Relaxed surfaces of Cd4BeTe5 (I-4)

Miller indices refer to the conventional cell with roughly a = 10.1 Å, c = 6.4 Å. A slab's termination, or an adsorbate's site, needn't be the most stable one. Unless it was free, the lattice is the bulk crystal's, which may come from another functional.

A (210) slab (4 Be, 16 Cd and 20 Te atoms), relaxed in r2SCAN+rVV10:
40
Lattice="6.3624 0 0 0 22.3084 0 0 0 21.4904" pbc="T T F"
Te 4.749 0.06 7.02
Te 4.85 17.788 6.96
Te 4.524 9.135 7.191
Te 4.576 13.034 7.159
Te 5.039 4.538 7.478
Cd 3.552 15.515 7.866
Cd 3.534 20.039 7.884
Be 3.474 11.102 8.023
Cd 3.496 2.309 8.059
Cd 3.481 6.737 8.116
Cd 6.166 0.027 9.431
Cd 6.196 8.937 9.431
Cd 6.247 13.267 9.382
Cd 6.182 17.915 9.422
Be 6.213 4.472 9.594
Te 1.677 11.095 9.585
Te 1.284 2.439 9.744
Te 1.444 15.603 9.655
Te 1.265 6.504 9.78
Te 1.579 20.125 9.847
Te 4.76 4.414 11.643
Te 4.446 18.035 11.711
Te 4.465 22.1 11.747
Te 4.625 8.936 11.835
Te 4.858 13.444 11.905
Be 3.032 20.067 11.897
Cd 2.985 2.204 12.059
Cd 3.001 6.625 12.069
Cd 3.066 11.272 12.108
Cd 3.015 15.603 12.059
Cd 0.3 17.802 13.375
Cd 0.315 22.231 13.432
Be 0.293 13.437 13.467
Cd 0.352 4.5 13.607
Cd 0.371 9.024 13.624
Te 1.858 20.001 14.012
Te 1.394 11.505 14.332
Te 1.343 15.404 14.3
Te 1.567 2.171 14.47
Te 1.669 6.752 14.53

A (210) slab with H added as an adsorbate (4 Be, 16 Cd, 1 H and 20 Te atoms, net moment 0.3 μB), relaxed in r2SCAN+rVV10 with the first 20 atoms held:
41
Lattice="6.3624 0 0 0 22.3084 0 0 0 21.4904" pbc="T T F"
Te 4.85 17.788 5.71
Te 4.749 0.06 5.77
Te 4.524 9.135 5.941
Te 4.576 13.034 5.909
Te 5.039 4.538 6.228
Cd 3.552 15.515 6.616
Cd 3.534 20.039 6.634
Cd 3.496 2.309 6.809
Be 3.474 11.102 6.773
Cd 3.481 6.737 6.866
Cd 6.247 13.267 8.132
Cd 6.166 0.027 8.181
Cd 6.196 8.937 8.181
Cd 6.182 17.915 8.172
Be 6.213 4.472 8.344
Te 1.677 11.095 8.335
Te 1.444 15.603 8.405
Te 1.284 2.439 8.494
Te 1.265 6.504 8.53
Te 1.579 20.125 8.597
Te 4.747 4.463 10.381
Te 4.468 18.017 10.456
Te 4.465 22.101 10.493
Te 4.567 9.102 10.563
Be 3.026 20.042 10.646
Te 5 13.428 10.689
Cd 3.001 2.226 10.802
Cd 3.022 6.737 10.812
H 1.669 13.271 10.781
Cd 3.042 15.508 10.83
Cd 2.877 11.56 10.95
Be 0.777 13.314 11.902
Cd 0.337 17.722 12.105
Cd 0.325 22.201 12.166
Cd 0.36 4.506 12.322
Cd 0.302 9.076 12.363
Te 1.86 19.977 12.754
Te 1.43 15.398 13.101
Te 1.561 2.166 13.192
Te 1.632 6.774 13.235
Te 1.398 11.397 13.334

A (210) slab with H added as an adsorbate (4 Be, 16 Cd, 1 H and 20 Te atoms, net moment 1 μB), relaxed in r2SCAN+rVV10 with the first 20 atoms held:
41
Lattice="6.3624 0 0 0 22.3084 0 0 0 21.4904" pbc="T T F"
Te 4.85 17.788 5.71
Te 4.749 0.06 5.77
Te 4.524 9.135 5.941
Te 4.576 13.034 5.909
Te 5.039 4.538 6.228
Cd 3.552 15.515 6.616
Cd 3.534 20.039 6.634
Cd 3.496 2.309 6.809
Be 3.474 11.102 6.773
Cd 3.481 6.737 6.866
Cd 6.247 13.267 8.132
Cd 6.166 0.027 8.181
Cd 6.196 8.937 8.181
Cd 6.182 17.915 8.172
Be 6.213 4.472 8.344
Te 1.677 11.095 8.335
Te 1.444 15.603 8.405
Te 1.284 2.439 8.494
Te 1.265 6.504 8.53
Te 1.579 20.125 8.597
Te 4.762 4.423 10.39
Te 4.448 18.033 10.473
Te 4.467 22.107 10.492
Te 4.638 8.956 10.589
Te 4.88 13.432 10.644
Be 3.038 20.076 10.642
Cd 2.988 2.218 10.807
Cd 3.013 6.648 10.816
Cd 3.038 15.557 10.76
Cd 3.047 11.288 10.86
Cd 0.308 17.847 12.129
Cd 0.318 22.258 12.171
Cd 0.357 4.522 12.347
Cd 0.387 9.045 12.382
Be 0.095 13.395 12.458
Te 1.872 20.034 12.759
Te 1.424 11.509 13.104
Te 1.406 15.481 13.088
Te 1.571 2.189 13.217
Te 1.681 6.76 13.275
H 5.904 14.154 13.552

A (210) slab with H added as an adsorbate (4 Be, 16 Cd, 1 H and 20 Te atoms, net moment 0.3 μB), relaxed in r2SCAN+rVV10 with the first 20 atoms held:
41
Lattice="6.3624 0 0 0 22.3084 0 0 0 21.4904" pbc="T T F"
Te 4.85 17.788 5.71
Te 4.749 0.06 5.77
Te 4.524 9.135 5.941
Te 4.576 13.034 5.909
Te 5.039 4.538 6.228
Cd 3.552 15.515 6.616
Cd 3.534 20.039 6.634
Cd 3.496 2.309 6.809
Be 3.474 11.102 6.773
Cd 3.481 6.737 6.866
Cd 6.247 13.267 8.132
Cd 6.166 0.027 8.181
Cd 6.196 8.937 8.181
Cd 6.182 17.915 8.172
Be 6.213 4.472 8.344
Te 1.677 11.095 8.335
Te 1.444 15.603 8.405
Te 1.284 2.439 8.494
Te 1.265 6.504 8.53
Te 1.579 20.125 8.597
Te 4.832 4.337 10.392
Te 4.409 18.019 10.433
Te 4.469 22.086 10.482
Be 3.029 20.068 10.635
Te 4.853 8.94 10.731
Te 4.696 13.323 10.657
Cd 2.974 2.18 10.812
Cd 3.199 6.593 10.774
Cd 2.985 15.574 10.813
Cd 2.879 10.983 10.929
Cd 1.144 8.69 11.724
Cd 0.258 17.939 12.078
Be 0.096 13.68 12.202
Cd 0.307 22.24 12.168
Cd 0.436 4.474 12.345
Te 1.882 20.039 12.764
Te 1.253 15.541 13.028
Te 1.595 2.123 13.238
Te 0.979 11.682 13.152
Te 1.949 6.538 13.319
H 2.175 12.38 14.079
